Relaxed structures: ZrMn6AlSn5

One point defect at a time was put into ZrMn6AlSn5: Zr-on-Sn antisite (site 1 of 4); Al-on-Sn antisite (site 3 of 4). The perfect cell has 39 atoms. Its lattice was held, and the atoms relaxed.

A neutral Zr-on-Sn antisite (site 1 of 4) in ZrMn6AlSn5 (P-6m2), 39-atom cell, spin-polarized, relaxed in PBEsol:
{"group": "P-62m", "cell": {"a": 9.121, "c": 8.731}, "sites": [["Al", "1a", 0, 0, 0], ["Al", "2c", "1/3", "2/3", 0], ["Mn", "6i", 0, 0.1645, 0.2382], ["Mn", "12l", 0.1694, 0.5062, 0.2427], ["Sn", "2d", "1/3", "2/3", 0.5], ["Sn", "3f", 0, 0.3367, 0], ["Sn", "3g", 0, 0.3286, 0.5], ["Sn", "6i", 0, 0.6714, 0.3288], ["Zr", "1b", 0, 0, 0.5], ["Zr", "3f", 0, 0.6684, 0]]}

A neutral Al-on-Sn antisite (site 3 of 4) in ZrMn6AlSn5 (P-6m2), 39-atom cell, spin-polarized, relaxed in PBEsol:
{"group": "P-62m", "cell": {"a": 9.121, "c": 8.731}, "sites": [["Al", "1b", 0, 0, 0.5], ["Al", "3f", 0, 0.6678, 0], ["Mn", "6i", 0, 0.8322, 0.2444], ["Mn", "12l", 0.1628, 0.6661, 0.2427], ["Sn", "1a", 0, 0, 0], ["Sn", "2c", "1/3", "2/3", 0], ["Sn", "2d", "1/3", "2/3", 0.5], ["Sn", "3g", 0, 0.6748, 0.5], ["Sn", "6i", 0, 0.3317, 0.329], ["Zr", "3f", 0, 0.3341, 0]]}
